Relaxed crystal structures

Ni6SnSb (P4/mmm), relaxed in r2SCAN:
{"group": "P4/mmm", "cell": {"a": 4.146, "c": 5.868}, "sites": [["Sn", "1a", 0, 0, 0], ["Sb", "1d", 0.5, 0.5, 0.5], ["Ni", "1b", 0, 0, 0.5], ["Ni", "1c", 0.5, 0.5, 0], ["Ni", "4i", 0, 0.5, 0.2546]]}

TaNbNi6 (P-6m2), relaxed in r2SCAN:
{"group": "P-6m2", "cell": {"a": 5.087, "c": 4.277}, "sites": [["Ta", "1c", "1/3", "2/3", 0], ["Nb", "1f", "2/3", "1/3", 0.5], ["Ni", "3j", 0.8374, 0.1626, 0], ["Ni", "3k", 0.1627, 0.8373, 0.5]]}

ScNbNi6 (P-6m2), relaxed in r2SCAN:
{"group": "P-6m2", "cell": {"a": 5.164, "c": 4.204}, "sites": [["Sc", "1c", "1/3", "2/3", 0], ["Nb", "1f", "2/3", "1/3", 0.5], ["Ni", "3j", 0.84, 0.16, 0], ["Ni", "3k", 0.1565, 0.8435, 0.5]]}

NbMoNi6 (P-6m2), relaxed in r2SCAN:
{"group": "P-6m2", "cell": {"a": 5.053, "c": 4.264}, "sites": [["Mo", "1c", "1/3", "2/3", 0], ["Nb", "1f", "2/3", "1/3", 0.5], ["Ni", "3j", 0.8379, 0.1621, 0], ["Ni", "3k", 0.1665, 0.8335, 0.5]]}

ZrNbNi6 (Pmm2), relaxed in PBEsol:
{"group": "Pmm2", "cell": {"a": 4.17, "b": 5.134, "c": 4.593}, "sites": [["Zr", "1a", 0, 0, 0], ["Nb", "1d", 0.5, 0.5, 0.2987], ["Ni", "1b", 0, 0.5, 0.9651], ["Ni", "1c", 0.5, 0, 0.3601], ["Ni", "2g", 0, 0.2534, 0.4918], ["Ni", "2h", 0.5, 0.2616, 0.8054]]}

ScZrNi6 (P-6m2), relaxed in r2SCAN:
{"group": "P-6m2", "cell": {"a": 5.264, "c": 4.219}, "sites": [["Zr", "1c", "1/3", "2/3", 0], ["Sc", "1f", "2/3", "1/3", 0.5], ["Ni", "3j", 0.8451, 0.1549, 0], ["Ni", "3k", 0.1543, 0.8457, 0.5]]}

HfZrNi6 (P-6m2), relaxed in r2SCAN:
{"group": "P-6m2", "cell": {"a": 5.244, "c": 4.253}, "sites": [["Zr", "1c", "1/3", "2/3", 0], ["Hf", "1f", "2/3", "1/3", 0.5], ["Ni", "3j", 0.8436, 0.1564, 0], ["Ni", "3k", 0.1554, 0.8446, 0.5]]}

HfZrNi6 (Fm-3m), relaxed in PBEsol:
{"group": "Fm-3m", "cell": {"a": 7.378}, "sites": [["Hf", "4a", 0, 0, 0], ["Zr", "4b", 0.5, 0.5, 0.5], ["Ni", "24d", 0, 0.25, 0.25]]}

ZrNbNi6 (Cmmm), relaxed in PBEsol:
{"group": "Cmmm", "cell": {"a": 7.416, "b": 5.143, "c": 5.154}, "sites": [["Zr", "2a", 0, 0, 0], ["Nb", "2c", 0.5, 0, 0.5], ["Ni", "2b", 0.5, 0, 0], ["Ni", "2d", 0, 0, 0.5], ["Ni", "8m", 0.25, 0.25, 0.2566]]}

TiNbNi6 (Pmm2), relaxed in r2SCAN:
{"group": "Pmm2", "cell": {"a": 4.136, "b": 5.058, "c": 4.491}, "sites": [["Ti", "1a", 0, 0, 0], ["Nb", "1d", 0.5, 0.5, 0.3041], ["Ni", "1b", 0, 0.5, 0.9611], ["Ni", "1c", 0.5, 0, 0.3347], ["Ni", "2g", 0, 0.2443, 0.4912], ["Ni", "2h", 0.5, 0.2494, 0.812]]}
